Relaxed structures: Mg(OH)2 on MoSSe

In the stack, the two sheets are strained by up to about 3% to share a cell.

The stack (H14Mg7Mo7O14S7Se7), relaxed in r2SCAN+rVV10:
56
Lattice="8.4135 0 0 -4.2067 7.2863 0 0 0 23.7019" pbc="T T F"
S 3.607 0.694 6.982
S 0.601 1.735 6.981
S 6.01 2.775 6.982
S 3.005 3.815 6.981
S 0.001 4.857 6.98
S -3.004 5.898 6.981
S 2.403 6.938 6.981
Mo 8.413 0 8.521
Mo 5.409 1.041 8.524
Mo 2.403 2.081 8.524
Mo -0.601 3.124 8.524
Mo 4.808 4.162 8.523
Mo 1.803 5.202 8.523
Mo -1.199 6.245 8.522
Se 3.606 0.695 10.241
Se 0.597 1.735 10.238
Se 6.01 2.776 10.243
Se 3.006 3.814 10.241
Se 0.001 4.858 10.243
Se -3.002 5.899 10.23
Se 2.403 6.935 10.237
H 6.92 0.515 12.725
H 1.512 1.558 12.726
H 4.517 2.598 12.723
H -0.892 3.639 12.72
H 2.115 4.678 12.723
H -3.296 5.72 12.732
H -0.291 6.765 12.722
O 6.922 0.523 13.686
O 1.519 1.556 13.687
O 4.514 2.599 13.685
O -0.893 3.64 13.68
O 2.109 4.681 13.683
O -3.302 5.719 13.692
O -0.288 6.76 13.683
Mg 0.31 0.172 14.699
Mg 3.323 1.213 14.716
Mg 6.317 2.264 14.712
Mg 0.904 3.293 14.703
Mg 3.906 4.331 14.716
Mg -1.494 5.385 14.698
Mg 1.516 6.414 14.699
O 5.12 0.864 15.73
O -0.292 1.905 15.728
O 2.713 2.944 15.731
O 5.717 3.988 15.729
O 0.309 5.027 15.727
O 3.316 6.068 15.729
O -2.092 7.112 15.728
H 5.119 0.862 16.69
H -0.29 1.904 16.689
H 2.713 2.945 16.692
H 5.72 3.986 16.69
H 0.31 5.027 16.688
H 3.315 6.07 16.689
H -2.095 7.108 16.689
